Relaxed surfaces of Ir2InO6 (Cmmm)

Miller indices refer to the conventional cell with roughly a = 6.5 Å, b = 19.4 Å, c = 3.2 Å. A slab's termination, or an adsorbate's site, needn't be the most stable one. Unless it was free, the lattice is the bulk crystal's, which may come from another functional.

A (010) slab (2 In, 4 Ir and 12 O atoms, net moment 3.3 μB), relaxed in r2SCAN:
18
Lattice="3.1921 0 0 0 6.5104 0 0 0 23.1034" pbc="T T F"
O 1.596 0 7.144
O 0 1.93 8.165
O 0 4.58 8.165
Ir 0 0 8.301
In 1.596 3.255 8.299
O 1.596 0 9.567
O 1.596 3.255 10.385
Ir 1.596 0 11.552
O 0 1.257 11.552
Ir 0 3.255 11.552
O 0 5.253 11.552
O 1.596 3.255 12.718
O 1.596 0 13.537
Ir 0 0 14.802
In 1.596 3.255 14.804
O 0 1.93 14.939
O 0 4.58 14.939
O 1.596 0 15.96

A (010) slab with OH added as an adsorbate (1 H, 4 In, 8 Ir and 25 O atoms, net moment 5.8 μB), relaxed in r2SCAN with the first 22 atoms held:
38
Lattice="6.3841 0 0 0 6.5104 0 0 0 23.1034" pbc="T T F"
O 1.596 0 5.894
O 4.788 0 5.894
O 0 1.93 6.915
O 3.192 1.93 6.915
O 0 4.58 6.915
O 3.192 4.58 6.915
In 1.596 3.255 7.049
In 4.788 3.255 7.049
Ir 0 0 7.051
Ir 3.192 0 7.051
O 1.596 0 8.317
O 4.788 0 8.317
O 1.596 3.255 9.135
O 4.788 3.255 9.135
Ir 1.596 0 10.302
Ir 4.788 0 10.302
O 0 1.257 10.302
O 3.192 1.257 10.302
Ir 0 3.255 10.302
Ir 3.192 3.255 10.302
O 0 5.253 10.302
O 3.192 5.253 10.302
O 1.614 3.261 11.48
O 4.771 3.26 11.48
O 1.638 6.491 12.247
O 4.746 6.491 12.247
O 0 1.84 13.169
O 0 4.652 13.268
Ir 0 0.004 13.443
Ir 3.192 0 13.506
O 3.193 1.933 13.698
In 1.542 3.249 13.719
In 4.845 3.249 13.717
O 3.192 4.582 13.742
O 1.528 0.041 14.639
O 4.856 0.04 14.639
O 0.007 3.192 15.328
H 0.012 2.373 15.842

A (010) slab with O2H added as an adsorbate (1 H, 4 In, 8 Ir and 26 O atoms, net moment 6.4 μB), relaxed in r2SCAN with the first 22 atoms held:
39
Lattice="6.3841 0 0 0 6.5104 0 0 0 23.1034" pbc="T T F"
O 1.596 0 5.894
O 4.788 0 5.894
O 0 1.93 6.915
O 3.192 1.93 6.915
O 0 4.58 6.915
O 3.192 4.58 6.915
In 1.596 3.255 7.049
In 4.788 3.255 7.049
Ir 0 0 7.051
Ir 3.192 0 7.051
O 1.596 0 8.317
O 4.788 0 8.317
O 1.596 3.255 9.135
O 4.788 3.255 9.135
Ir 1.596 0 10.302
Ir 4.788 0 10.302
O 0 1.257 10.302
O 3.192 1.257 10.302
Ir 0 3.255 10.302
Ir 3.192 3.255 10.302
O 0 5.253 10.302
O 3.192 5.253 10.302
O 1.605 3.271 11.485
O 4.779 3.269 11.468
O 1.622 6.463 12.249
O 4.765 6.469 12.253
O 0.003 1.864 13.256
Ir 0.005 0.002 13.463
O 6.362 4.622 13.492
Ir 3.191 6.502 13.509
O 3.189 1.908 13.557
In 4.805 3.233 13.629
O 3.198 4.588 13.704
In 1.563 3.236 13.757
O 1.566 0.044 14.645
O 4.823 0.102 14.659
O 5.728 2.838 15.705
O 0.779 3.02 15.737
H 5.631 1.885 15.898

A (010) slab with O2H added as an adsorbate (1 H, 4 In, 8 Ir and 26 O atoms, net moment 4.3 μB), relaxed in r2SCAN with the first 22 atoms held:
39
Lattice="6.3841 0 0 0 6.5104 0 0 0 23.1034" pbc="T T F"
O 1.596 0 5.894
O 4.788 0 5.894
O 0 1.93 6.915
O 3.192 1.93 6.915
O 0 4.58 6.915
O 3.192 4.58 6.915
In 1.596 3.255 7.049
In 4.788 3.255 7.049
Ir 0 0 7.051
Ir 3.192 0 7.051
O 1.596 0 8.317
O 4.788 0 8.317
O 1.596 3.255 9.135
O 4.788 3.255 9.135
Ir 1.596 0 10.302
Ir 4.788 0 10.302
O 0 1.257 10.302
O 3.192 1.257 10.302
Ir 0 3.255 10.302
Ir 3.192 3.255 10.302
O 0 5.253 10.302
O 3.192 5.253 10.302
O 1.596 3.271 11.473
O 4.788 3.264 11.472
O 1.596 6.467 12.299
O 4.788 6.493 12.297
Ir 0.041 6.5 13.533
Ir 3.152 6.5 13.533
In 4.789 3.211 13.555
In 1.596 3.279 13.555
O 0.023 1.917 13.654
O 3.17 1.917 13.657
O 3.215 4.57 13.794
O 6.362 4.57 13.795
O 1.596 0.009 14.714
O 4.789 0.098 14.79
H 4.79 5.906 15.456
O 4.781 3.155 16.226
O 4.788 4.242 16.781

A (010) slab (4 In, 8 Ir and 24 O atoms, net moment 6.5 μB), relaxed in r2SCAN with the first 22 atoms held:
36
Lattice="6.3841 0 0 0 6.5104 0 0 0 23.1034" pbc="T T F"
O 1.596 0 5.894
O 4.788 0 5.894
O 0 1.93 6.915
O 3.192 1.93 6.915
O 0 4.58 6.915
O 3.192 4.58 6.915
In 1.596 3.255 7.049
In 4.788 3.255 7.049
Ir 0 0 7.051
Ir 3.192 0 7.051
O 1.596 0 8.317
O 4.788 0 8.317
O 1.596 3.255 9.135
O 4.788 3.255 9.135
Ir 1.596 0 10.302
Ir 4.788 0 10.302
O 0 1.257 10.302
O 3.192 1.257 10.302
Ir 0 3.255 10.302
Ir 3.192 3.255 10.302
O 0 5.253 10.302
O 3.192 5.253 10.302
O 1.596 3.256 11.467
O 4.788 3.256 11.467
O 1.596 6.509 12.286
O 4.788 6.509 12.286
In 1.596 3.252 13.553
In 4.788 3.25 13.554
Ir 0 6.505 13.551
Ir 3.192 6.506 13.55
O 0.001 1.925 13.681
O 3.191 1.927 13.687
O -0.001 4.575 13.692
O 3.193 4.577 13.687
O 4.789 0 14.708
O 1.595 6.508 14.708
